Relaxed structures: Fd-3m YIr2(111) on P63/mmc NbSe2(0001)

3 cells of YIr2(111) on 7 of NbSe2(0001), with [1-21] along [5-4-10]; the film is strained by −0.3% and −0.3% in the plane and +0.4% along its normal. The learned potential PET-MAD placed the film on the substrate, for up to three pairs of terminations. DFT then relaxed up to 6 Å on each side of the interface, with the rest of the substrate held and the rest of the film rigid, and the same atoms of each slab alone.

The interface (36 Ir, 14 Nb, 28 Se and 18 Y atoms), relaxed in r2SCAN+rVV10:
96
Lattice="-1.7333 9.0065 0 -6.9332 -6.0043 0 0 0 38.4" pbc="T T F"
Se -6.942 -4.002 7.323
Se -5.209 -1 7.323
Se -1.742 -1 7.323
Se -6.942 2.002 7.323
Se -3.475 2.002 7.323
Se -5.209 5.004 7.323
Se -1.742 5.004 7.323
Nb -5.206 -3 8.991
Nb -6.939 0.002 8.991
Nb -3.472 0.002 8.991
Nb -0.006 0.002 8.991
Nb -5.206 3.004 8.991
Nb -1.739 3.004 8.991
Nb -3.472 6.006 8.991
Se -6.939 -3.998 10.64
Se -5.206 -0.995 10.64
Se -1.739 -0.995 10.64
Se -6.939 2.007 10.64
Se -3.472 2.007 10.64
Se -5.206 5.009 10.64
Se -1.739 5.009 10.64
Se -6.943 -2.06 13.611
Se -3.443 -2.011 13.648
Se -5.201 0.978 13.605
Se -1.736 1.039 13.612
Se -6.89 3.977 13.598
Se -3.391 3.981 13.61
Se -1.709 7.023 13.601
Nb -5.244 -3.061 15.239
Nb -6.948 -0.088 15.223
Nb -3.443 0.069 15.245
Nb -0.014 0.053 15.22
Nb -5.102 2.993 15.224
Nb -3.366 5.938 15.236
Nb -1.709 2.987 15.332
Se -3.439 -2.02 16.753
Se -5.298 1.002 16.888
Se -6.866 3.877 16.889
Se -1.639 7.088 16.886
Se -6.893 -2.011 17.048
Se -3.456 4 17.049
Se -1.711 0.97 17.05
Ir -1.704 2.983 18.817
Ir -6.889 1.97 18.933
Ir -3.433 -2.026 19.072
Y -5.779 -3.825 19.256
Y -3.838 0.91 19.256
Y -2.44 5.87 19.253
Ir -6.634 0.431 20.918
Ir -8.381 2.507 20.903
Ir -5.699 2.991 20.918
Ir -7.515 -1.958 20.991
Ir -1.336 1.469 20.976
Ir -3.188 3.435 20.982
Ir -4.893 -1.487 21.125
Ir -2.252 -1.016 21.117
Ir -4.926 5.451 21.125
Y -5.755 -4.036 22.597
Y -4.014 0.995 22.594
Y -2.27 5.981 22.591
Ir -6.343 -1.028 23.239
Ir -1.112 0.001 23.233
Ir -4.572 3.962 23.238
Y -6.901 1.977 23.637
Y -3.432 -2.02 23.742
Y -1.699 2.982 23.667
Ir -6.9 -5.029 25.383
Ir -6.027 -2.526 25.377
Ir -7.764 -0.52 25.384
Ir -5.167 -0.026 25.383
Ir -2.564 0.48 25.384
Ir -4.294 2.478 25.377
Ir -6.031 4.483 25.384
Ir -3.433 4.978 25.383
Ir -2.561 7.481 25.377
Y -3.428 -2.024 26.985
Y -6.894 1.979 26.985
Y -1.694 2.979 26.985
Ir -5.742 -4.029 27.582
Ir -4.009 0.975 27.582
Ir -2.275 5.978 27.582
Y -6.318 -1.027 27.982
Y -1.118 -0.026 27.982
Y -4.585 3.977 27.982
Ir -7.215 -3.526 29.713
Ir -4.56 -3.011 29.71
Ir -3.706 -0.561 29.704
Ir -8.027 0.992 29.71
Ir -5.482 1.478 29.713
Ir -2.827 1.993 29.71
Ir -7.172 3.442 29.704
Ir -1.972 4.443 29.704
Ir -3.749 6.481 29.713
Y -6.311 -1.038 31.128
Y -1.111 -0.037 31.128
Y -4.578 3.966 31.128

The strained slab of Fd-3m YIr2(111) alone (36 Ir and 18 Y atoms), relaxed in r2SCAN+rVV10:
54
Lattice="-1.7333 9.0065 0 -6.9332 -6.0043 0 0 0 25.6" pbc="T T F"
Ir -3.461 -2.024 6.712
Ir -6.927 1.979 6.712
Ir -1.727 2.98 6.712
Y -5.735 -4.036 7.12
Y -4.001 0.967 7.12
Y -2.268 5.971 7.12
Ir -7.496 -2.035 8.824
Ir -4.914 -1.52 8.761
Ir -2.296 -1.034 8.824
Ir -6.62 0.478 8.813
Ir -1.42 1.479 8.814
Ir -8.381 2.483 8.761
Ir -5.763 2.969 8.824
Ir -3.181 3.484 8.761
Ir -4.887 5.482 8.814
Y -5.755 -4.031 10.415
Y -4.022 0.973 10.415
Y -2.289 5.976 10.415
Ir -6.333 -1.029 10.966
Ir -1.133 -0.028 10.966
Ir -4.599 3.974 10.966
Y -3.441 -2.029 11.474
Y -6.908 1.973 11.474
Y -1.708 2.974 11.474
Ir -6.903 -5.035 13.142
Ir -6.03 -2.532 13.136
Ir -7.767 -0.526 13.144
Ir -5.17 -0.032 13.142
Ir -2.567 0.474 13.144
Ir -4.297 2.471 13.136
Ir -6.034 4.477 13.144
Ir -3.436 4.972 13.142
Ir -2.563 7.475 13.136
Y -3.43 -2.03 14.745
Y -6.897 1.972 14.745
Y -1.697 2.973 14.745
Ir -5.745 -4.035 15.342
Ir -4.011 0.969 15.342
Ir -2.278 5.972 15.342
Y -6.321 -1.033 15.742
Y -1.121 -0.032 15.742
Y -4.588 3.971 15.742
Ir -7.218 -3.532 17.473
Ir -4.563 -3.017 17.469
Ir -3.708 -0.567 17.464
Ir -8.029 0.986 17.469
Ir -5.485 1.472 17.473
Ir -2.83 1.987 17.469
Ir -7.175 3.436 17.464
Ir -1.975 4.437 17.464
Ir -3.751 6.475 17.473
Y -6.314 -1.044 18.888
Y -1.114 -0.043 18.888
Y -4.58 3.96 18.888

The interface (36 Ir, 14 Nb, 28 Se and 18 Y atoms), relaxed in r2SCAN+rVV10:
96
Lattice="-1.7333 9.0065 0 -6.9332 -6.0043 0 0 0 36" pbc="T T F"
Se -6.942 -4.002 6.578
Se -5.209 -1 6.578
Se -1.742 -1 6.578
Se -6.942 2.002 6.578
Se -3.475 2.002 6.578
Se -5.209 5.004 6.578
Se -1.742 5.004 6.578
Nb -5.206 -3 8.245
Nb -6.939 0.002 8.245
Nb -3.472 0.002 8.245
Nb -0.006 0.002 8.245
Nb -5.206 3.004 8.245
Nb -1.739 3.004 8.245
Nb -3.472 6.006 8.245
Se -6.939 -3.998 9.895
Se -5.206 -0.995 9.895
Se -1.739 -0.995 9.895
Se -6.939 2.007 9.895
Se -3.472 2.007 9.895
Se -5.206 5.009 9.895
Se -1.739 5.009 9.895
Se -6.912 -2.017 12.765
Se -3.415 -1.999 12.861
Se -1.709 0.948 12.86
Se -5.107 1.03 12.92
Se -6.904 3.894 12.916
Se -3.526 4.018 12.922
Se -1.749 7.003 12.855
Nb -5.137 -3.067 14.408
Nb -6.906 0.037 14.411
Nb -1.765 2.96 14.413
Nb -3.395 -0.034 14.554
Nb -3.453 6.035 14.551
Nb -1.746 8.95 14.551
Nb -5.18 2.975 14.656
Se -6.908 -2.021 15.865
Se -3.551 -2.105 16.238
Se -1.722 1.114 16.247
Se -1.591 6.932 16.246
Se -5.16 0.832 16.255
Se -7.045 4.04 16.255
Se -3.333 4.069 16.257
Y -1.721 -1.022 18.01
Y -5.186 2.977 18.218
Y -6.924 -2.029 18.516
Ir -6.155 -4.96 18.623
Ir -4.766 0.106 18.625
Ir -2.907 4.77 18.625
Y -3.995 -3.008 19.338
Y -7.536 1.006 19.335
Y -2.312 1.933 19.349
Ir -3.177 -0.534 20.7
Ir -0.558 -0.014 20.712
Ir -3.151 6.465 20.697
Ir -6.636 -3.575 20.907
Ir -5.725 -1.007 20.907
Ir -4.903 1.463 20.899
Ir -6.633 3.483 20.884
Ir -4.029 3.99 20.895
Ir -1.466 4.496 20.911
Y -4.016 -3.017 22.569
Y -7.517 0.984 22.572
Y -2.302 1.952 22.573
Ir -1.717 -1.025 22.93
Ir -6.921 -2.03 23.012
Ir -5.187 2.973 23.017
Y -6.346 -5.032 23.58
Y -4.612 -0.028 23.58
Y -2.879 4.976 23.58
Ir -5.49 -2.526 25.22
Ir -2.861 -2.015 25.226
Ir -7.206 -0.542 25.227
Ir -2.006 0.459 25.227
Ir -6.328 1.988 25.226
Ir -3.757 2.477 25.22
Ir -1.128 2.989 25.226
Ir -5.473 4.462 25.227
Ir -2.023 7.481 25.22
Y -6.343 -5.032 26.861
Y -4.61 -0.029 26.861
Y -2.877 4.975 26.861
Ir -4.03 -3.027 27.331
Ir -7.496 0.976 27.331
Ir -2.296 1.977 27.331
Y -6.921 -2.029 28.17
Y -1.721 -1.028 28.17
Y -5.188 2.975 28.17
Ir -5.197 -4.04 29.451
Ir -4.326 -1.514 29.459
Ir -6.033 0.464 29.453
Ir -3.464 0.964 29.451
Ir -0.833 1.465 29.453
Ir -7.793 2.489 29.459
Ir -2.593 3.49 29.459
Ir -4.3 5.468 29.453
Ir -1.731 5.967 29.451

The strained slab of Fd-3m YIr2(111) alone (36 Ir and 18 Y atoms), relaxed in r2SCAN+rVV10:
54
Lattice="-1.7333 9.0065 0 -6.9332 -6.0043 0 0 0 25.6" pbc="T T F"
Y -6.907 -2.039 7.132
Y -1.708 -1.039 7.132
Y -5.174 2.964 7.132
Ir -6.33 -5.041 7.629
Ir -4.596 -0.038 7.629
Ir -2.863 4.966 7.629
Y -4.024 -3.038 8.352
Y -7.49 0.965 8.352
Y -2.291 1.965 8.352
Ir -6.625 -3.556 9.826
Ir -5.748 -1.023 9.825
Ir -3.175 -0.531 9.837
Ir -0.548 -0.022 9.825
Ir -4.891 1.448 9.826
Ir -6.642 3.472 9.837
Ir -4.014 3.981 9.825
Ir -1.442 4.473 9.837
Ir -3.158 6.451 9.826
Y -4.026 -3.038 11.556
Y -7.493 0.965 11.556
Y -2.293 1.966 11.556
Ir -6.911 -2.037 11.967
Ir -1.711 -1.036 11.967
Ir -5.178 2.967 11.967
Y -6.337 -5.041 12.559
Y -4.604 -0.037 12.559
Y -2.87 4.967 12.559
Ir -5.481 -2.535 14.199
Ir -2.852 -2.024 14.206
Ir -7.197 -0.551 14.206
Ir -1.997 0.45 14.206
Ir -6.319 1.979 14.206
Ir -3.748 2.468 14.199
Ir -1.119 2.98 14.206
Ir -5.464 4.453 14.206
Ir -2.015 7.472 14.199
Y -6.335 -5.041 15.84
Y -4.601 -0.038 15.84
Y -2.868 4.966 15.84
Ir -4.021 -3.036 16.311
Ir -7.488 0.967 16.311
Ir -2.288 1.968 16.311
Y -6.913 -2.038 17.149
Y -1.713 -1.037 17.149
Y -5.179 2.966 17.149
Ir -5.189 -4.049 18.43
Ir -4.317 -1.522 18.438
Ir -6.024 0.455 18.432
Ir -3.455 0.955 18.43
Ir -0.825 1.456 18.432
Ir -7.784 2.48 18.438
Ir -2.584 3.481 18.438
Ir -4.291 5.459 18.432
Ir -1.722 5.958 18.43

The interface (36 Ir, 14 Nb, 28 Se and 18 Y atoms), relaxed in r2SCAN+rVV10:
96
Lattice="-1.7333 9.0065 0 -6.9332 -6.0043 0 0 0 38.4" pbc="T T F"
Se -6.942 -4.002 7.17
Se -5.209 -1 7.17
Se -1.742 -1 7.17
Se -6.942 2.002 7.17
Se -3.475 2.002 7.17
Se -5.209 5.004 7.17
Se -1.742 5.004 7.17
Nb -5.206 -3 8.838
Nb -6.939 0.002 8.838
Nb -3.472 0.002 8.838
Nb -0.006 0.002 8.838
Nb -5.206 3.004 8.838
Nb -1.739 3.004 8.838
Nb -3.472 6.006 8.838
Se -6.939 -3.998 10.487
Se -5.206 -0.995 10.487
Se -1.739 -0.995 10.487
Se -6.939 2.007 10.487
Se -3.472 2.007 10.487
Se -5.206 5.009 10.487
Se -1.739 5.009 10.487
Se -3.504 -2.013 13.445
Se -1.719 0.919 13.441
Se -3.481 3.993 13.441
Se -6.892 -2.008 13.453
Se -5.175 0.999 13.472
Se -6.923 3.981 13.502
Se -1.704 6.99 13.472
Nb -1.702 2.926 15.002
Nb -5.173 -3.035 15.141
Nb -3.462 -0.05 15.113
Nb -6.882 0.003 15.107
Nb -8.647 2.977 15.136
Nb -5.202 2.959 15.127
Nb -3.505 6.037 15.057
Se -3.357 4.034 16.645
Se -7.009 -2.064 16.709
Se -3.439 -2.024 16.837
Se -1.763 1.012 16.759
Se -1.725 6.931 16.759
Se -5.161 0.958 16.864
Se -6.919 3.969 16.884
Y -4.701 3.187 18.838
Y -5.45 -1.357 18.857
Y -0.504 -0.315 18.905
Ir -6.662 -3.882 20.624
Ir -4.095 -3.485 20.623
Ir -3.142 -0.915 20.634
Ir -7.547 0.503 20.572
Ir -2.408 1.587 20.597
Ir -1.47 4.079 20.584
Ir -3.211 6.039 20.587
Ir -4.945 0.976 20.664
Ir -6.81 3.073 20.684
Y -4.093 3.547 22.145
Y -5.831 -1.466 22.184
Y -0.647 -0.45 22.2
Ir -2.928 -2.468 22.723
Ir -6.429 1.524 22.737
Ir -1.227 2.561 22.717
Y -5.255 -4.451 23.32
Y -3.519 0.551 23.308
Y -1.792 5.54 23.274
Ir -6.998 -2.464 24.892
Ir -4.396 -1.958 24.894
Ir -1.799 -1.464 24.892
Ir -6.126 0.039 24.886
Ir -0.926 1.04 24.886
Ir -7.863 2.045 24.894
Ir -5.265 2.539 24.892
Ir -2.663 3.045 24.894
Ir -4.392 5.043 24.886
Y -5.258 -4.463 26.56
Y -3.525 0.541 26.56
Y -1.791 5.545 26.56
Ir -5.84 -1.464 27.063
Ir -0.64 -0.463 27.063
Ir -4.107 3.54 27.063
Y -2.948 -2.461 27.62
Y -6.415 1.542 27.62
Y -1.215 2.542 27.62
Ir -6.423 -5.473 29.249
Ir -4.689 -0.47 29.249
Ir -2.956 4.534 29.249
Ir -5.548 -2.956 29.255
Ir -7.274 -0.963 29.259
Ir -2.074 0.037 29.259
Ir -3.814 2.048 29.255
Ir -5.541 4.04 29.259
Ir -2.081 7.051 29.255
Y -2.942 -2.465 30.909
Y -6.408 1.538 30.909
Y -1.208 2.538 30.909
Ir -5.265 -4.474 31.317
Ir -3.531 0.529 31.317
Ir -1.798 5.533 31.317

The strained slab of Fd-3m YIr2(111) alone (36 Ir and 18 Y atoms), relaxed in r2SCAN+rVV10:
54
Lattice="-1.7333 9.0065 0 -6.9332 -6.0043 0 0 0 25.6" pbc="T T F"
Y -5.808 -1.474 6.733
Y -0.608 -0.473 6.733
Y -4.075 3.53 6.733
Ir -6.69 -3.971 8.146
Ir -4.957 1.033 8.146
Ir -3.223 6.037 8.146
Ir -4.125 -3.489 8.155
Ir -3.239 -0.933 8.153
Ir -7.591 0.514 8.155
Ir -2.391 1.515 8.155
Ir -6.706 3.07 8.154
Ir -1.506 4.071 8.153
Y -5.837 -1.463 9.85
Y -0.637 -0.463 9.85
Y -4.104 3.54 9.85
Ir -2.952 -2.463 10.261
Ir -6.418 1.54 10.261
Ir -1.218 2.541 10.261
Y -5.265 -4.462 10.874
Y -3.531 0.542 10.875
Y -1.798 5.545 10.875
Ir -7.003 -2.463 12.461
Ir -4.4 -1.957 12.463
Ir -1.803 -1.462 12.461
Ir -6.13 0.04 12.455
Ir -0.93 1.041 12.455
Ir -7.867 2.046 12.463
Ir -5.27 2.541 12.461
Ir -2.667 3.047 12.463
Ir -4.397 5.044 12.455
Y -5.262 -4.461 14.129
Y -3.529 0.543 14.129
Y -1.796 5.546 14.129
Ir -5.844 -1.462 14.632
Ir -0.645 -0.461 14.632
Ir -4.111 3.541 14.632
Y -2.953 -2.46 15.19
Y -6.419 1.543 15.19
Y -1.219 2.544 15.19
Ir -6.427 -5.472 16.818
Ir -5.552 -2.955 16.824
Ir -7.279 -0.962 16.828
Ir -4.694 -0.468 16.818
Ir -2.079 0.039 16.828
Ir -3.819 2.049 16.824
Ir -5.545 4.042 16.828
Ir -2.96 4.535 16.818
Ir -2.086 7.053 16.824
Y -2.946 -2.464 18.479
Y -6.412 1.539 18.479
Y -1.213 2.54 18.479
Ir -5.269 -4.473 18.887
Ir -3.536 0.531 18.887
Ir -1.802 5.534 18.887
